Relaxed structures: amorphous SiO2/HfO2 with an oxide layer of 75% Na and 25% Nb

Each slab has the added oxide between SiO2 below and HfO2 above. Learned potentials melted, quenched and relaxed it. DFT then relaxed only its middle, for up to 12 steps.

A slab (Hf24Na6Nb2O104Si24), relaxed in r2SCAN:
160
Lattice="10.5 0 0 0 10.5 0 0 0 29" pbc="T T F"
O 6.726 3.791 5.394
O 4.233 2.712 5.464
O 1.91 1.123 5.853
O 9.252 4.657 5.89
Si 5.255 3.833 6.079
O 4.84 5.424 6.058
O 0.233 6.815 6.207
O 0.331 9.541 6.229
Si 3.357 1.663 6.38
Si 7.985 3.82 6.422
O 4.16 0.255 6.608
O 8.288 2.269 6.74
O 8.543 8.26 6.682
Si 10.364 5.351 6.845
Si 10.164 8.204 6.842
Si 1.011 0.326 6.955
O 1.026 4.237 6.988
O 6.202 9.382 7.082
O 4.175 7.852 7.214
Si 4.406 6.244 7.423
Si 4.647 9.438 7.461
O 10.489 1.35 7.66
O 2.946 2.609 7.661
O 5.408 3.419 7.676
Si 7.622 9.087 7.735
O 7.623 4.59 7.812
O 3.037 5.492 7.814
Si 8.918 1.454 7.978
Si 2.288 4.052 7.989
O 8.337 10.475 8.072
O 1.908 10.267 8.179
O 9.9 5.67 8.377
O 10.433 8.205 8.456
O 5.475 5.844 8.632
Si 6.268 4.406 8.665
O 4.267 9.809 9.002
O 7.386 8.302 9.12
O 8.599 2.178 9.376
Si 10.288 6.881 9.383
Si 2.7 9.816 9.545
O 2.013 3.969 9.601
O 2.556 8.207 9.9
O 6.624 3.811 10.119
O 0.917 6.252 10.283
O 9.206 7.231 10.54
Si 7.867 2.861 10.626
Si 7.969 8.24 10.619
O 2.545 0.25 10.796
Si 1.746 5.003 10.817
Na 4.659 0.908 11.043
O 8.362 9.758 11.069
O 3.047 5.867 11.35
Si 2.98 7.55 11.333
O 7.122 1.643 11.41
O 8.967 3.648 11.471
O 4.448 8.135 11.721
O 6.979 7.662 11.768
O 1.027 4.184 12.032
Si 7.547 0.226 12.091
O 1.845 8.095 12.361
O 6.084 10.049 12.361
Na 1.285 0.031 12.646
Si 5.765 8.434 12.6
Si 10.036 3.806 12.711
O 8.448 0.396 13.394
O 10.206 2.344 13.468
O 9.568 5.004 13.644
Na 2.8 4.807 13.79
Na 7.829 6.627 13.861
O 3.536 7.12 13.981
Si 2.067 7.773 13.973
O 7.785 2.826 14.202
O 5.967 8.121 14.153
Si 8.907 1.701 14.33
O 1.096 6.625 14.455
O 1.756 9.229 14.642
O 6.124 5.383 14.909
O 3.592 2.995 15.06
Hf 10.25 5.61 15.5
Hf 4.851 6.852 15.516
O 3.814 0.402 15.653
O 9.052 1.064 15.789
Hf 6.93 3.823 15.752
O 1.082 4.06 15.787
O 9.152 7.305 15.819
Na 6.758 10.332 15.823
Si 4.324 1.901 16.012
O 5.922 1.99 15.963
O 3.497 5.444 16.011
O 8.736 4.512 16.316
O 3.574 8.262 16.428
Nb 2.276 9.994 16.388
O 1.157 0.89 16.663
Nb 2.685 3.979 16.686
O 0.722 8.971 17.447
O 3.72 2.421 17.457
O 5.396 6.702 17.535
O 0.204 6.015 17.622
O 6.554 4.048 17.716
Hf 9.487 7.8 17.69
Hf 9.746 0.915 17.781
O 5.8 9.65 17.786
O 9.968 2.774 18.007
O 8.565 9.508 18.172
Hf 4.356 8.341 18.285
O 2.992 10.025 18.293
Hf 9.201 4.509 18.423
O 2.496 4.587 18.48
O 8.184 6.489 18.527
O 7.83 1.311 18.769
Hf 6.398 5.885 19.218
Hf 6.465 2.76 19.342
Hf 1.429 6.031 19.349
Hf 6.904 10.038 19.305
O 2.744 7.63 19.372
Hf 1.413 9.348 19.378
O 0.259 0.486 19.553
Na 2.754 2.486 19.588
O 0.105 7.766 19.728
O 5.492 0.953 19.846
O 7.827 4.219 19.82
O 5.681 7.843 19.822
O 5.189 4.332 19.87
O 0.088 4.63 19.868
O 1.372 2.594 21.462
O 6.622 2.596 21.461
O 1.37 6.084 21.463
O 6.621 6.086 21.463
O 1.368 9.585 21.459
O 6.618 9.59 21.458
O 4.095 2.587 21.662
O 9.343 2.588 21.656
O 4.093 6.084 21.663
O 9.343 6.087 21.659
O 4.09 9.582 21.656
O 9.341 9.588 21.65
Hf 5.204 0.834 21.944
Hf 10.456 0.838 21.942
Hf 5.209 4.336 21.95
Hf 10.459 4.337 21.946
Hf 5.204 7.834 21.946
Hf 10.455 7.837 21.942
Hf 2.62 2.584 23.049
Hf 7.87 2.586 23.046
Hf 7.87 6.087 23.049
Hf 2.618 9.58 23.047
Hf 7.87 9.586 23.042
Hf 2.619 6.082 23.051
O 1.322 0.838 23.416
O 6.573 0.84 23.415
O 1.325 4.337 23.424
O 6.576 4.339 23.425
O 1.322 7.834 23.419
O 6.574 7.841 23.417
O 3.763 0.829 23.469
O 9.015 0.834 23.467
O 3.768 4.332 23.475
O 9.018 4.335 23.469
O 3.763 7.834 23.474
O 9.015 7.84 23.468

A slab (Hf24Na6Nb2O104Si24), relaxed in r2SCAN:
160
Lattice="10.5 0 0 0 10.5 0 0 0 29" pbc="T T F"
O 2.177 1.953 5.13
O 4.917 3.121 5.392
O 10.025 1.533 5.548
O 7.594 2.522 5.644
O 1.139 9.95 5.649
O 7.888 10.375 5.777
Si 1.027 1.058 5.908
Si 3.613 2.255 5.902
O 4.228 0.771 6.076
Si 8.544 1.323 6.192
Si 6.32 3.353 6.229
O 6.665 4.953 6.236
O 7.317 7.693 6.174
O 0.892 7.412 6.388
O 9.104 5.886 6.509
O 3.289 8.769 6.527
O 0.946 4.78 6.73
Si 1.653 8.799 6.697
Si 7.544 6.204 6.816
Si 7.343 9.203 6.777
Si 0.102 6.146 7.038
Si 4.272 9.977 7.046
O 3.107 3.1 7.203
O 5.803 9.532 7.168
O 1.308 1.248 7.513
O 6.145 2.661 7.707
Si 2.081 4.221 7.738
O 8.712 1.345 7.837
O 3.034 5.487 8.093
O 8.376 9.32 8.057
O 1.35 9.315 8.238
O 3.615 0.023 8.431
O 7.179 6.339 8.395
Si 2.012 0.276 8.625
O 10.498 6.438 8.618
O 1.263 3.515 8.924
Si 8.544 0.18 8.961
Si 5.796 3.078 9.266
O 4.948 4.432 9.379
Si 3.708 5.462 9.608
O 9.892 0.123 9.805
O 7.222 0.324 9.847
O 7.257 3.324 9.94
Si 7.286 6.902 9.91
O 1.717 0.696 10.13
O 4.998 1.992 10.207
Si 10.231 6.419 10.235
O 4.082 6.835 10.247
O 6.566 8.327 10.226
Na 3.977 8.973 10.239
O 8.824 7.173 10.273
Si 1.209 3.928 10.469
O 10.38 4.855 10.646
O 2.615 4.739 10.702
Si 0.214 1.15 10.882
Si 6.896 9.718 10.987
O 9.242 2.026 11.116
O 6.808 5.878 11.062
Si 7.885 2.79 11.32
O 1.043 2.623 11.382
O 0.419 7.073 11.611
O 5.469 10.209 11.572
Si 5.255 1.375 11.712
O 6.77 1.901 12.131
O 8.073 9.713 12.082
O 0.187 0.262 12.262
O 8.125 4.008 12.395
Na 4.104 6.194 12.419
Si 7.438 5.478 12.506
O 4.227 1.505 12.879
Na 2.499 2.721 13.026
O 8.633 6.459 12.98
Si 9.409 10.067 12.96
Si 10.132 7.106 13.075
O 6.145 5.442 13.467
O 9.931 8.646 13.487
O 3.686 4.363 13.855
O 9.031 0.469 14.265
Na 8.192 2.594 14.254
Na 5.255 0.104 14.413
O 0.412 6.483 14.369
O 5.377 8.337 14.702
Nb 5.091 4.497 14.898
O 6.196 2.897 15.109
O 7.373 5.82 15.709
Nb 6.521 7.542 15.817
O 7.907 8.779 15.886
O 4.557 6.021 15.985
Na 2.248 0.109 16.114
O 0.383 9.021 16.084
Hf 9.235 10.319 16.176
Hf 0.505 7.126 16.278
O 4.206 3.573 16.577
O 4.389 0.795 16.895
O 7.621 0.975 16.949
O 0.274 1.2 16.957
Hf 5.795 2.296 17.01
O 1.692 4.331 17.335
O 9.305 4.029 17.416
O 2.194 6.988 17.404
Hf 3.453 5.214 17.511
O 9.48 6.879 17.528
Hf 7.81 5.288 17.642
O 6.26 7.107 17.694
O 6.392 4.019 17.879
Hf 0.374 3.049 18.035
O 9.334 9.712 18.217
O 2.361 9.703 18.294
O 5.957 9.651 18.458
Hf 4.175 0.062 18.762
Hf 0.638 0.154 18.87
Hf 7.64 0.23 18.894
O 2.023 1.813 18.934
O 5.842 1.616 19.027
O 9.438 1.694 19.119
O 3.796 5.9 19.413
Hf 9.455 7.643 19.438
Hf 2.298 7.677 19.388
Hf 6.026 7.86 19.503
O 7.722 6.113 19.583
O 0.586 6.224 19.69
O 4.112 8.59 19.72
O 0.594 8.779 19.803
O 7.756 8.791 19.916
O 0.537 3.496 20.296
O 4.079 3.426 20.523
O 7.579 3.468 20.55
O 3.973 0.871 20.696
O 0.619 0.894 20.798
O 7.591 0.973 20.801
Hf 2.332 2.435 20.909
Hf 5.835 2.484 20.947
Hf 9.294 2.475 21.006
O 5.815 6.885 21.349
O 2.313 6.886 21.355
O 9.327 6.882 21.353
Hf 0.584 5.348 21.553
Hf 7.589 5.349 21.551
Hf 4.084 5.352 21.552
O 2.333 4.363 22.05
O 5.834 4.365 22.048
O 2.318 9.456 22.031
O 5.823 9.458 22.019
O 9.318 9.452 22.034
O 9.333 4.359 22.059
Hf 0.563 0.055 22.578
Hf 4.065 0.057 22.568
Hf 7.566 0.057 22.58
O 2.323 1.393 22.733
O 5.822 1.393 22.736
O 9.324 1.389 22.752
Hf 2.32 7.788 23.16
Hf 5.821 7.793 23.155
Hf 9.324 7.785 23.161
O 0.575 6.534 23.298
O 4.074 6.538 23.292
O 7.574 6.54 23.289
O 0.57 8.975 23.88
O 4.076 8.979 23.871
O 7.563 8.978 23.88

A slab (Hf24Na6Nb2O104Si24), relaxed in r2SCAN:
160
Lattice="10.5 0 0 0 10.5 0 0 0 28" pbc="T T F"
O 7.251 0.693 5.042
O 4.544 0.043 5.125
O 0.292 7.362 5.072
O 1.915 9.595 5.197
O 9.718 9.804 5.157
O 3.735 7.748 5.267
O 5.562 2.706 5.515
O 0.119 4.393 5.49
Si 0.486 8.895 5.642
Si 3.477 9.357 5.647
Si 5.759 1.071 5.678
Si 8.717 0.44 5.773
O 9.642 1.796 5.772
O 4.323 5.068 5.772
Si 0.344 5.976 5.969
Si 3.5 6.407 6.229
Si 5.507 4.121 6.387
O 1.92 6.02 6.446
Si 10.071 3.192 6.484
O 6.832 5.11 6.519
O 9.479 6.137 6.898
O 8.721 3.647 7.249
O 8.28 10.356 7.245
O 5.866 0.78 7.275
O 0.529 8.757 7.276
O 3.595 9.379 7.276
Si 8.234 5.179 7.386
O 0.654 3.058 7.7
O 4.152 6.838 7.656
O 6.113 8.684 7.661
O 5.189 3.599 7.895
Si 6.819 10.139 7.928
O 3.06 2.017 8.046
Si 4.563 8.34 8.08
O 0.574 0.648 8.272
Si 1.487 1.929 8.507
Si 0.458 9.596 8.648
O 7.704 5.755 8.811
Si 4.322 2.659 8.89
O 9.609 9.416 9.469
O 6.92 10.354 9.513
O 1.701 9.235 9.621
O 5.146 1.592 9.71
O 4.425 8.257 9.697
Na 3.511 5.913 9.956
O 1.582 1.991 10.13
O 3.709 3.591 10.1
O 1.45 4.526 10.197
Si 8.143 6.123 10.333
O 9.557 5.385 10.455
O 1.333 6.906 10.575
Si 6.106 0.702 10.664
O 8.376 7.664 10.708
Si 2.259 3.28 10.817
Si 0.534 5.556 11.034
Si 1.54 8.44 11.028
Si 9.201 9.026 10.992
Si 4.492 8.7 11.284
O 7.003 5.68 11.395
O 5.096 10.162 11.435
O 6.875 1.552 11.756
O 2.941 8.661 11.82
O 0.161 8.833 11.786
O 8.313 10.021 11.805
O 5.375 7.641 12.113
O 2.199 3.201 12.403
O 0.524 5.229 12.577
Si 6.446 6.514 12.697
O 2.86 5.801 12.873
Nb 7.965 0.805 13.345
Si 1.836 4.511 13.43
O 5.514 5.456 13.508
O 7.573 7.156 13.645
O 8.654 2.526 13.734
Si 3.982 5.593 14.055
O 9.024 9.96 14.274
O 6.568 0.675 14.432
O 3.342 4.153 14.486
O 0.826 3.988 14.6
Na 2.124 2.004 14.835
Na 5.214 2.643 14.865
Hf 8.947 8.079 14.884
Na 5.224 9.453 15.048
O 3.848 6.718 15.189
Hf 9.589 3.277 15.31
Na 2.147 8.503 15.341
O 3.591 0.455 15.458
O 0.112 7.213 15.462
O 0.012 1.58 15.639
O 8.186 8.105 16.61
O 9.343 4.867 16.727
O 8.308 2.621 16.77
O 5.259 4.68 16.938
O 1.483 9.948 17.027
O 5.422 2.095 17.062
O 1.889 4.758 17.1
Hf 3.712 5.895 17.154
O 5.638 10.085 17.17
O 8.973 0.041 17.261
Hf 3.821 0.828 17.32
O 2.012 1.925 17.275
Hf 0.379 6.145 17.256
Na 6.94 6.266 17.263
Nb 0.26 0.9 17.392
Hf 7.144 1.058 17.5
O 2.163 7.302 17.495
O 4.831 7.362 17.742
O 10.405 7.67 18.533
O 10.495 2.396 18.609
Hf 5.419 3.563 18.615
Hf 8.776 3.763 18.572
Hf 8.756 8.858 18.574
Hf 1.959 3.463 18.664
Hf 1.693 8.83 18.678
Hf 5.591 8.812 18.726
O 3.727 2.405 18.919
O 3.561 9.886 18.939
O 7.163 2.387 18.978
O 7.226 7.731 18.996
O 0.098 4.944 19.063
O 7.174 4.891 19.054
O 3.623 4.961 19.073
O 0.161 10.194 19.145
O 7.199 10.273 19.139
O 1.885 3.788 20.764
O 5.384 3.785 20.762
O 8.881 3.788 20.765
O 1.886 9.038 20.761
O 5.383 9.034 20.762
O 8.882 9.037 20.759
O 1.885 1.064 20.957
O 5.383 1.061 20.957
O 8.883 1.064 20.956
O 1.883 6.313 20.955
O 5.383 6.31 20.956
O 8.883 6.312 20.956
Hf 0.132 5.198 21.248
Hf 3.632 5.197 21.245
Hf 7.132 5.197 21.247
Hf 0.133 10.45 21.244
Hf 3.633 10.447 21.248
Hf 7.133 10.447 21.247
Hf 1.885 2.533 22.348
Hf 5.384 2.532 22.346
Hf 8.883 2.533 22.347
Hf 1.884 7.783 22.344
Hf 5.384 7.78 22.346
Hf 8.883 7.783 22.343
O 0.133 3.826 22.72
O 3.634 3.824 22.718
O 7.131 3.824 22.72
O 0.132 9.076 22.713
O 3.633 9.073 22.719
O 7.134 9.074 22.718
O 0.133 1.385 22.772
O 3.633 1.383 22.774
O 7.134 1.383 22.773
O 0.133 6.636 22.771
O 3.632 6.632 22.77
O 7.133 6.633 22.772

A slab (Hf24Na6Nb2O104Si24), relaxed in r2SCAN:
160
Lattice="10.5 0 0 0 10.5 0 0 0 29" pbc="T T F"
O 6.674 5.241 5.487
O 9.338 4.465 5.627
O 5.724 2.921 5.731
O 8.583 6.984 5.716
O 5.652 0.36 5.86
O 3.814 4.537 5.942
O 0.932 2.723 6.003
O 0.122 8.522 5.958
O 7.84 9.416 5.955
Si 8.158 5.497 6.116
O 5.369 8.294 6.107
O 1.144 0.239 6.201
Si 5.435 4.437 6.186
O 3.397 1.702 6.294
O 3.029 6.829 6.323
Si 9.041 8.372 6.372
Si 5.002 1.686 6.477
Si 6.322 9.556 6.521
Si 0.051 3.935 6.581
Si 1.845 1.586 6.704
O 1.177 5.092 6.803
O 2.973 9.179 6.848
Si 1.333 9.261 6.805
Si 2.759 5.348 6.904
Si 4.019 7.942 6.939
O 5.596 4.886 7.748
O 8.157 5.403 7.744
O 5.412 1.902 8.022
O 9.838 3.473 7.976
O 8.956 8.503 7.994
O 6.14 9.698 8.139
O 1.737 1.59 8.323
O 4.577 7.365 8.375
O 0.969 8.95 8.362
O 3.217 5.222 8.487
Si 8.679 4.283 8.794
Si 4.744 5.787 8.801
Si 9.995 9.21 9.007
O 9.903 0.354 9.056
O 7.448 3.324 9.252
Si 6.224 2.277 9.379
Si 0.811 1.078 9.625
Si 5.829 9.952 9.678
O 6.62 0.847 10.037
O 9.321 5.082 10.02
O 4.272 10.069 10.093
O 5.382 5.852 10.231
O 1.747 0.076 10.482
O 5.324 3.061 10.459
O 9.839 8.552 10.461
O 6.507 8.723 10.47
O 0.258 2.123 10.766
Na 1.843 6.069 10.836
Si 2.943 9.558 10.942
O 2.646 8.03 10.956
Si 8.975 5.187 11.599
O 7.387 5.316 11.834
Si 5.837 5.769 11.767
Si 9.671 8.154 12.037
Si 5.249 3.04 12.079
O 9.758 6.496 12.117
Si 6.563 8.579 12.072
O 4.298 1.738 12.304
Si 0.057 2.577 12.337
O 9.522 3.843 12.262
O 4.873 4.623 12.379
O 5.75 7.223 12.489
O 8.12 8.545 12.455
O 3.259 9.96 12.593
O 5.902 9.925 12.713
O 1.522 2.984 12.913
Si 4.559 0.317 13.067
O 2.338 5.614 13.101
O 0.176 8.757 13.076
O 6.421 2.791 13.186
Na 2.42 7.858 13.38
O 9.94 1.596 13.526
Na 8.147 0.013 13.886
Na 1.279 10.449 14.064
Nb 2.203 4.284 14.247
O 4.799 0.701 14.628
O 3.957 3.491 14.655
O 10.454 4.002 14.802
Hf 5.622 2.467 15.007
Na 10.315 7.753 15.148
O 8.041 8.834 15.339
Nb 9.803 2.463 15.427
O 7.86 1.917 15.454
O 2.064 8.773 15.509
O 1.938 5.327 15.796
O 1.004 1.778 16.042
O 5.963 3.006 16.949
O 9.156 3.231 17.185
O 9.319 7.219 17.207
Hf 2.745 8.804 17.241
Hf 8.057 8.909 17.172
O 3.808 0.191 17.282
O 9.158 0.278 17.31
Na 7.761 5.523 17.288
O 3.944 7.014 17.287
O 3.251 3.508 17.546
Hf 2.369 1.634 17.639
Hf 7.573 1.726 17.634
Hf 2.532 5.534 17.651
O 6.609 10.449 17.653
O 6.663 7.783 18.111
O 1.455 10.194 18.114
O 1.55 7.398 18.179
O 0.826 5.042 18.571
O 6.087 5.125 18.664
Hf 4.967 3.533 18.794
Hf 5.026 0.162 18.916
O 0.886 2.06 18.913
Hf 5.163 6.924 18.914
Hf 10.23 6.937 18.882
Hf 10.27 0.205 18.96
Hf 10.044 3.61 18.97
O 6.208 1.915 19.198
O 4.086 8.842 19.333
O 9.342 8.856 19.333
O 3.659 1.704 19.379
O 8.87 1.82 19.406
O 3.666 5.308 19.414
O 8.968 5.322 19.426
O 4.925 3.561 21.049
O 4.931 0.057 21.054
O 10.182 0.066 21.058
O 10.176 3.575 21.055
O 4.932 7.056 21.057
O 10.184 7.08 21.066
O 2.396 3.564 21.242
O 7.648 3.57 21.249
O 2.401 0.064 21.251
O 7.651 0.065 21.254
O 2.402 7.066 21.254
O 7.654 7.069 21.261
Hf 3.512 1.815 21.531
Hf 8.761 1.819 21.535
Hf 3.516 5.313 21.532
Hf 8.766 5.319 21.545
Hf 3.517 8.814 21.537
Hf 8.77 8.819 21.549
Hf 0.928 0.068 22.643
Hf 6.177 0.062 22.642
Hf 0.928 3.567 22.639
Hf 6.174 3.563 22.637
Hf 0.934 7.069 22.649
Hf 6.179 7.061 22.645
O 4.877 1.814 23.008
O 10.127 1.826 23.009
O 4.881 5.306 23.011
O 10.135 5.323 23.019
O 4.882 8.81 23.015
O 10.133 8.827 23.029
O 2.071 1.818 23.061
O 7.319 1.815 23.06
O 2.078 5.313 23.06
O 7.324 5.312 23.07
O 2.077 8.819 23.066
O 7.323 8.815 23.072

A slab (Hf24Na6Nb2O104Si24), relaxed in r2SCAN:
160
Lattice="10.5 0 0 0 10.5 0 0 0 29" pbc="T T F"
O 9.456 5.36 5.487
O 6.75 5.894 5.508
O 4.896 7.964 5.483
O 4.37 0.25 5.783
O 0.571 7.324 5.783
O 1.628 4.806 5.869
O 4.18 5.397 5.941
O 2.514 9.02 5.884
Si 5.356 6.507 6.102
O 6.089 2.103 6.25
O 3.513 2.834 6.228
Si 0.357 5.767 6.222
Si 4.083 9.208 6.207
O 0.042 10.028 6.237
Si 8.049 5.33 6.314
Si 1.043 8.726 6.444
Si 3.06 4.377 6.542
Si 4.574 1.642 6.601
O 7.927 3.803 6.822
O 8.487 1.21 7.019
Si 7.349 2.369 7.23
Si 9.803 0.37 7.441
O 8.207 6.273 7.634
O 5.62 6.753 7.684
O 0.142 5.611 7.843
O 4.476 9.098 7.788
O 1.114 8.47 8.036
O 0.369 1.413 8.146
O 4.504 1.344 8.206
O 2.906 4.525 8.165
Si 4.758 7.742 8.622
O 9.441 9.755 8.57
Si 9.351 6.058 8.748
O 6.78 2.412 8.766
O 3.315 7.041 8.788
Si 0.017 8.71 9.194
Si 5.519 1.618 9.406
Si 2.833 5.607 9.371
O 9.573 7.447 9.512
O 0.803 3.394 9.744
Si 0.383 1.829 9.777
O 9.264 5.004 9.975
O 5.543 7.931 10.003
O 6.012 0.258 10.145
O 1.397 5.832 10.081
O 4.756 2.56 10.464
Si 0.319 4.687 10.534
O 1.66 1.163 10.574
O 3.831 5.164 10.585
O 0.838 8.991 10.569
O 9.586 1.605 10.688
O 3.33 8.137 11.361
Si 4.925 7.991 11.492
Si 6.396 0.049 11.72
Na 7.412 4.962 11.665
Si 1.868 8.724 11.785
Si 4.646 2.448 12.075
O 0.294 4.676 12.109
Si 4.214 5.329 12.144
O 7.924 10.41 12.095
Si 1.861 1.141 12.19
O 5.295 6.57 12.225
O 5.658 9.181 12.285
O 5.759 1.348 12.461
O 3.16 2.067 12.558
O 5.007 3.972 12.607
O 2.214 10.092 12.562
Hf 9.079 1.468 12.79
O 1.248 7.655 12.837
O 8.443 3.304 12.937
O 0.573 1.543 13.062
O 2.991 5.665 13.104
Hf 9.692 4.754 13.737
O 8.264 5.975 13.693
Na 7.554 8.144 13.786
Si 1.973 6.656 13.895
O 8.447 0.858 14.662
O 0.907 5.722 14.708
Na 6.791 4.089 14.798
O 5.547 1.87 14.88
O 2.674 7.42 15.138
O 9.985 3.412 15.226
O 2.539 2.156 15.644
O 4.721 4.368 15.916
O 7.097 9.032 15.867
Hf 7.004 0.859 16.018
Nb 4.369 2.482 16.183
Nb 0.886 2.922 16.289
Na 3.391 9.582 16.33
Hf 1.897 6.281 16.695
Na 9.418 9.457 16.698
O 7.036 2.791 16.79
O 4.952 0.846 17.101
O 6.652 6.352 17.148
Si 6.579 8.041 17.074
O 1.409 4.403 17.25
O 5.024 8.353 17.302
O 0.147 1.84 17.488
O 0.475 7.221 17.479
O 7.893 0.598 17.827
Hf 5.002 5.006 17.811
O 3.482 6.291 17.907
O 0.752 9.807 18.045
O 4.201 3.078 18.064
O 7.644 8.318 18.316
O 8.786 4.562 18.622
O 3.271 9.898 18.626
Hf 7.667 2.89 18.695
O 6.364 4.455 19.129
Hf 4.262 0.986 19.174
Hf 7.667 6.159 19.175
Hf 0.43 8.226 19.24
Hf 4.209 8.227 19.181
Hf 0.446 0.821 19.279
Na 0.339 4.508 19.546
Hf 7.556 10.128 19.527
O 5.587 9.745 19.634
O 2.292 1.69 19.718
O 6.176 1.77 19.716
O 9.296 1.98 19.763
O 5.799 7.01 19.759
O 9.407 7.015 19.813
O 2.281 7.646 19.801
O 9.555 9.727 19.828
O 0.616 0.577 21.405
O 4.126 0.577 21.406
O 7.617 0.576 21.409
O 0.616 5.828 21.405
O 4.123 5.828 21.407
O 7.617 5.825 21.409
O 0.615 3.101 21.598
O 4.118 3.102 21.6
O 7.615 3.1 21.605
O 0.618 8.352 21.597
O 4.12 8.352 21.601
O 7.618 8.351 21.603
Hf 2.368 1.988 21.889
Hf 5.867 1.985 21.894
Hf 9.365 1.986 21.892
Hf 2.369 7.238 21.889
Hf 5.869 7.236 21.893
Hf 9.367 7.237 21.891
Hf 0.617 4.572 22.987
Hf 4.118 4.572 22.989
Hf 7.617 4.571 22.992
Hf 0.619 9.822 22.988
Hf 4.121 9.822 22.99
Hf 7.62 9.821 22.992
O 2.369 0.615 23.358
O 5.868 0.612 23.368
O 9.368 0.614 23.364
O 2.366 3.424 23.413
O 5.865 3.421 23.419
O 9.368 3.423 23.416
O 2.366 5.864 23.359
O 5.867 5.862 23.366
O 9.366 5.864 23.363
O 2.369 8.674 23.414
O 5.869 8.671 23.419
O 9.371 8.674 23.415

A slab (Hf24Na6Nb2O104Si24), relaxed in r2SCAN:
160
Lattice="10.5 0 0 0 10.5 0 0 0 29" pbc="T T F"
O 3.771 7.743 5.431
O 9.585 5.311 5.534
O 9.933 0.17 5.709
O 9.465 2.635 5.657
O 1.26 6.575 5.708
O 5.697 9.625 5.711
O 1.648 9.165 5.808
O 7.476 1.032 6.072
Si 2.315 7.725 6.127
O 9.752 8.157 6.087
O 6.062 6.858 6.202
Si 5.131 8.196 6.218
Si 10.224 6.617 6.272
Si 9.016 1.282 6.425
O 4.958 1.707 6.408
Si 0.182 9.459 6.424
Si 6.038 0.501 6.534
Si 9.757 3.975 6.462
O 5.662 4.224 6.776
O 0.708 3.971 7.179
Si 4.71 3.021 7.346
O 3.136 3.356 7.374
Si 5.891 5.716 7.376
O 8.655 4.036 7.651
O 2.402 7.455 7.737
O 9.818 6.382 7.844
O 4.741 8.423 7.788
O 9.345 1.273 8.046
O 0.458 9.829 8
O 6.136 0.165 8.094
Si 1.774 3.389 8.244
O 4.539 5.926 8.267
O 7.151 5.95 8.365
Si 8.667 5.42 8.485
Si 3.788 7.325 8.544
O 1.317 1.88 8.675
Si 0.189 0.711 8.834
O 5.104 2.772 8.89
O 1.608 4.425 9.469
Si 6.005 10.445 9.669
O 9.419 5.066 9.92
O 3.399 7.529 10.079
O 4.559 0.584 10.202
O 6.371 8.991 10.161
O 6.819 1.289 10.265
Si 5.329 2.044 10.331
O 10.3 0.432 10.363
Na 8.7 2.535 10.515
Si 0.482 4.992 10.517
O 1.045 6.462 10.976
Si 2.183 7.623 11.149
O 1.557 9.119 11.092
O 6.841 6.791 11.63
Si 0.716 10.396 11.633
O 5.191 2.886 11.691
O 0.314 3.921 11.721
Si 6.579 8.31 11.666
O 2.679 3.387 11.847
O 1.572 1.188 12.058
Na 6.787 4.836 12.339
O 7.775 9.263 12.257
O 7.981 3.053 12.518
O 5.231 8.779 12.507
Si 1.227 2.78 12.601
O 2.903 7.4 12.589
O 10.267 9.899 12.838
Nb 3.957 3.168 13.222
Si 3.982 8.381 13.399
Si 8.729 9.797 13.404
O 10.369 2.262 13.487
Si 8.752 2.328 13.662
O 8.296 0.757 13.939
O 2.131 2.964 14.047
O 4.371 4.765 14.044
O 3.134 9.641 14
Na 2.165 5.849 14.197
Na 1.328 0.872 14.735
O 8.772 8.749 14.652
O 4.261 7.613 14.82
O 4.529 2.398 14.95
O 8.493 3.029 15.128
O 1.145 8.004 15.397
Hf 2.894 8.751 15.824
Hf 4.529 4.025 16.059
Hf 9.903 8.547 16.192
Si 8.082 3.91 16.372
O 6.475 4.276 16.353
O 2.912 5.35 16.394
O 2.535 0.068 16.528
O 8.976 5.236 16.594
O 10.11 10.403 16.624
Na 6.118 1.217 17.338
Na 6.298 6.563 17.502
O 4.069 2.704 17.685
O 8.311 2.838 17.675
O 3.595 7.833 17.666
O 8.562 7.882 17.68
O 0.887 4.976 17.991
O 0.774 7.462 17.952
O 0.928 1.982 18.122
Nb 2.598 6.006 18.108
Hf 2.864 1.022 18.177
Hf 9.524 1.023 18.184
O 4.52 5.283 18.311
Hf 9.57 6.052 18.367
O 4.637 -0.001 18.502
O 7.709 0.093 18.46
O 7.615 5.423 18.899
Hf 4.225 8.822 19.391
Hf 8.033 8.899 19.395
O 2.358 9.995 19.441
O 9.937 10.002 19.449
Hf 0.909 3.523 19.484
Hf 4.322 3.659 19.497
Hf 7.965 3.663 19.588
Hf 0.909 8.648 19.6
O 2.572 4.805 19.699
O 6.14 8.105 19.715
O 6.13 2.768 19.906
O 9.782 4.697 19.857
O 9.577 2.224 19.974
O 2.753 2.306 19.985
O 2.638 7.45 20.002
O 9.606 7.497 20.038
O 0.893 3.499 21.647
O 4.399 3.498 21.641
O 7.897 3.5 21.644
O 0.898 8.75 21.657
O 4.4 8.751 21.657
O 7.901 8.753 21.658
O 0.897 0.972 21.844
O 4.398 0.971 21.844
O 0.899 6.224 21.845
O 4.399 6.225 21.84
O 7.898 6.227 21.846
O 7.898 0.972 21.851
Hf 2.648 2.089 22.127
Hf 6.147 2.087 22.129
Hf 9.647 2.09 22.133
Hf 2.649 7.341 22.138
Hf 6.148 7.342 22.137
Hf 9.649 7.343 22.139
Hf 0.897 4.753 23.231
Hf 4.398 4.752 23.226
Hf 7.896 4.751 23.229
Hf 0.897 10.006 23.24
Hf 4.397 10.006 23.241
Hf 7.898 10.004 23.244
O 2.649 3.46 23.596
O 6.146 3.458 23.598
O 9.644 3.459 23.604
O 2.648 8.712 23.611
O 6.149 8.71 23.613
O 9.65 8.712 23.614
O 2.647 0.656 23.662
O 6.144 0.653 23.665
O 9.649 0.655 23.666
O 2.649 5.9 23.659
O 6.145 5.899 23.658
O 9.647 5.9 23.659
